Relaxed structures from a DFT study of CHCHCHCHCC adsorbed on Si-terminated tetragonal WSi2(112)

They can include metastable forms and reference structures, such as a clean host or a free molecule. Learned potentials proposed many of the starting structures, and made any amorphous part.

A slab (C6H4Si60W24), relaxed in rev-vdW-DF2 with the first 48 atoms held:
94
Lattice="12.8777 0 0 -3.2607 9.6582 0 0 0 25" pbc="T T F"
Si 3.079 3.092 6
Si 9.518 3.092 6
Si -0.154 6.311 6
Si 6.285 6.311 6
Si 3.051 9.531 6
Si 9.49 9.531 6
Si 5.51 2.3 6.67
Si 11.949 2.3 6.67
Si 2.276 5.519 6.67
Si 8.715 5.519 6.67
Si -0.957 8.739 6.67
Si 5.482 8.739 6.67
W 1.479 1.485 7.322
W 7.918 1.485 7.322
W 4.685 4.705 7.322
W 11.124 4.705 7.322
W 1.451 7.924 7.322
W 7.89 7.924 7.322
Si 3.887 0.671 7.973
Si 10.326 0.671 7.973
Si 0.654 3.89 7.973
Si 7.093 3.89 7.973
Si 3.86 7.109 7.973
Si 10.299 7.109 7.973
Si 3.085 3.098 8.643
Si 9.524 3.098 8.643
Si -0.148 6.317 8.643
Si 6.29 6.317 8.643
Si 3.057 9.537 8.643
Si 9.496 9.537 8.643
W 5.493 2.283 9.294
W 11.932 2.283 9.294
W 2.26 5.503 9.294
W 8.699 5.503 9.294
W -0.973 8.722 9.294
W 5.465 8.722 9.294
Si 1.462 1.468 9.946
Si 7.901 1.468 9.946
Si 4.668 4.688 9.946
Si 11.107 4.688 9.946
Si 1.435 7.907 9.946
Si 7.874 7.907 9.946
Si 3.893 0.676 10.616
Si 10.332 0.676 10.616
Si 0.66 3.896 10.616
Si 7.099 3.896 10.616
Si 3.866 7.115 10.616
Si 10.304 7.115 10.616
W 3.086 3.091 11.297
W 9.524 3.096 11.28
W -0.153 6.306 11.271
W 6.29 6.313 11.301
W 3.04 9.531 11.31
W 9.484 9.531 11.263
Si 11.953 2.295 11.873
Si 2.274 5.517 11.892
Si 8.703 5.52 11.92
Si -0.952 8.731 11.875
Si 5.479 8.755 11.899
Si 5.496 2.269 11.976
Si 1.441 1.445 12.7
Si 4.681 4.72 12.676
Si 11.149 4.697 12.667
Si 1.419 7.906 12.748
Si 7.886 1.495 12.785
Si 7.879 7.915 12.752
W 3.86 0.664 13.229
W 10.36 0.735 13.158
W 0.699 3.918 13.195
W 7.151 3.897 13.169
W 3.888 7.128 13.175
W 10.318 7.133 13.184
Si 2.982 3.016 13.893
Si 9.517 3.092 13.89
Si -0.199 6.322 13.877
Si 6.212 6.469 13.934
Si 3.218 9.472 13.928
Si 9.432 9.528 13.875
Si 12.002 2.336 14.388
Si 2.178 5.718 14.405
Si 5.587 8.811 14.444
Si -1.096 8.869 14.363
Si 9.008 5.425 14.503
Si 5.182 3.179 14.741
C 7.194 5.29 14.994
C 5.157 0.416 15.083
C 6.632 4.087 15.5
H 1.618 9.213 15.715
C 5.371 1.696 15.894
C 7.277 3.128 16.408
H 4.531 1.78 16.619
C 6.669 1.929 16.609
H 8.216 3.4 16.905
H 7.107 1.157 17.249

A slab (C6H4Si60W24), relaxed in rev-vdW-DF2 with the first 48 atoms held:
94
Lattice="12.8777 0 0 -3.2607 9.6582 0 0 0 25" pbc="T T F"
Si 3.079 3.092 6
Si 9.518 3.092 6
Si -0.154 6.311 6
Si 6.285 6.311 6
Si 3.051 9.531 6
Si 9.49 9.531 6
Si 5.51 2.3 6.67
Si 11.949 2.3 6.67
Si 2.276 5.519 6.67
Si 8.715 5.519 6.67
Si -0.957 8.739 6.67
Si 5.482 8.739 6.67
W 1.479 1.485 7.322
W 7.918 1.485 7.322
W 4.685 4.705 7.322
W 11.124 4.705 7.322
W 1.451 7.924 7.322
W 7.89 7.924 7.322
Si 3.887 0.671 7.973
Si 10.326 0.671 7.973
Si 0.654 3.89 7.973
Si 7.093 3.89 7.973
Si 3.86 7.109 7.973
Si 10.299 7.109 7.973
Si 3.085 3.098 8.643
Si 9.524 3.098 8.643
Si -0.148 6.317 8.643
Si 6.29 6.317 8.643
Si 3.057 9.537 8.643
Si 9.496 9.537 8.643
W 5.493 2.283 9.294
W 11.932 2.283 9.294
W 2.26 5.503 9.294
W 8.699 5.503 9.294
W -0.973 8.722 9.294
W 5.465 8.722 9.294
Si 1.462 1.468 9.946
Si 7.901 1.468 9.946
Si 4.668 4.688 9.946
Si 11.107 4.688 9.946
Si 1.435 7.907 9.946
Si 7.874 7.907 9.946
Si 3.893 0.676 10.616
Si 10.332 0.676 10.616
Si 0.66 3.896 10.616
Si 7.099 3.896 10.616
Si 3.866 7.115 10.616
Si 10.304 7.115 10.616
W 3.071 3.085 11.269
W 9.535 3.105 11.304
W -0.146 6.318 11.299
W 6.274 6.31 11.256
W 3.054 9.518 11.271
W 9.482 9.53 11.294
Si 5.519 2.3 11.867
Si 11.938 2.301 11.883
Si 2.288 5.517 11.885
Si -0.957 8.717 11.922
Si 5.478 8.739 11.872
Si 8.68 5.515 11.975
Si 1.479 1.482 12.646
Si 4.669 4.66 12.727
Si 11.133 4.711 12.708
Si 1.461 7.924 12.744
Si 7.901 1.421 12.771
Si 7.888 7.869 12.769
W 7.083 3.872 13.148
W 3.918 0.706 13.169
W 10.378 0.732 13.216
W 0.7 3.894 13.183
W 3.907 7.128 13.171
W 10.309 7.157 13.193
Si 3.085 3.021 13.881
Si 9.456 3.083 13.886
Si 0.033 6.189 13.895
Si 6.306 6.179 13.896
Si 3.067 9.453 13.895
Si 9.514 9.502 13.911
Si 5.849 8.521 14.346
Si 5.698 2.184 14.352
Si 12.108 2.255 14.38
Si 2.586 5.357 14.402
Si -0.986 9.021 14.49
C -1.114 7.195 14.928
Si 9.542 5.261 14.955
C 10.601 6.697 15.605
H 7.625 4.261 16.289
C 8.278 5.139 16.288
C 10.036 7.505 16.662
H -2.251 8.389 16.94
C 8.116 6.07 17.278
C 8.925 7.234 17.417
H 7.328 5.923 18.025
H 8.675 7.935 18.217

A slab (C6H4Si60W24), relaxed in rev-vdW-DF2 with the first 48 atoms held:
94
Lattice="12.8777 0 0 -3.2607 9.6582 0 0 0 25" pbc="T T F"
Si 3.079 3.092 6
Si 9.518 3.092 6
Si -0.154 6.311 6
Si 6.285 6.311 6
Si 3.051 9.531 6
Si 9.49 9.531 6
Si 5.51 2.3 6.67
Si 11.949 2.3 6.67
Si 2.276 5.519 6.67
Si 8.715 5.519 6.67
Si -0.957 8.739 6.67
Si 5.482 8.739 6.67
W 1.479 1.485 7.322
W 7.918 1.485 7.322
W 4.685 4.705 7.322
W 11.124 4.705 7.322
W 1.451 7.924 7.322
W 7.89 7.924 7.322
Si 3.887 0.671 7.973
Si 10.326 0.671 7.973
Si 0.654 3.89 7.973
Si 7.093 3.89 7.973
Si 3.86 7.109 7.973
Si 10.299 7.109 7.973
Si 3.085 3.098 8.643
Si 9.524 3.098 8.643
Si -0.148 6.317 8.643
Si 6.29 6.317 8.643
Si 3.057 9.537 8.643
Si 9.496 9.537 8.643
W 5.493 2.283 9.294
W 11.932 2.283 9.294
W 2.26 5.503 9.294
W 8.699 5.503 9.294
W -0.973 8.722 9.294
W 5.465 8.722 9.294
Si 1.462 1.468 9.946
Si 7.901 1.468 9.946
Si 4.668 4.688 9.946
Si 11.107 4.688 9.946
Si 1.435 7.907 9.946
Si 7.874 7.907 9.946
Si 3.893 0.676 10.616
Si 10.332 0.676 10.616
Si 0.66 3.896 10.616
Si 7.099 3.896 10.616
Si 3.866 7.115 10.616
Si 10.304 7.115 10.616
W 3.071 3.087 11.271
W 9.525 3.092 11.27
W -0.152 6.316 11.292
W 6.29 6.315 11.259
W 3.044 9.521 11.31
W 9.481 9.539 11.284
Si 5.517 2.297 11.893
Si 11.938 2.3 11.884
Si 2.295 5.492 11.888
Si 8.707 5.52 11.873
Si -0.957 8.732 11.887
Si 5.461 8.761 11.924
Si 1.431 1.497 12.725
Si 11.084 4.679 12.7
Si 1.412 7.945 12.701
Si 7.89 7.922 12.655
Si 4.654 4.683 12.77
Si 7.846 1.442 12.888
W 3.95 7.097 13.121
W 3.898 0.718 13.199
W 10.328 0.699 13.203
W 0.686 3.942 13.21
W 7.117 3.929 13.161
W 10.308 7.158 13.198
Si 6.309 6.309 13.846
Si 3.004 3.104 13.879
Si 9.472 3.079 13.88
Si -0.314 6.296 13.891
Si 9.38 9.532 13.91
Si 2.907 9.612 14.035
Si 11.897 2.477 14.372
Si 8.763 5.522 14.366
Si 1.963 6.112 14.4
Si -1.152 9.104 14.361
Si 5.681 8.59 14.532
Si 5.295 2.717 14.561
C 3.829 8.279 15.007
C 3.378 6.935 15.386
C 4.194 6 16.168
H 5.244 6.278 16.34
C 5.296 2.821 16.447
H 2.678 4.593 16.599
C 3.759 4.798 16.62
H 5.899 2.078 16.985
C 4.617 3.731 17.177
H 4.652 3.653 18.273
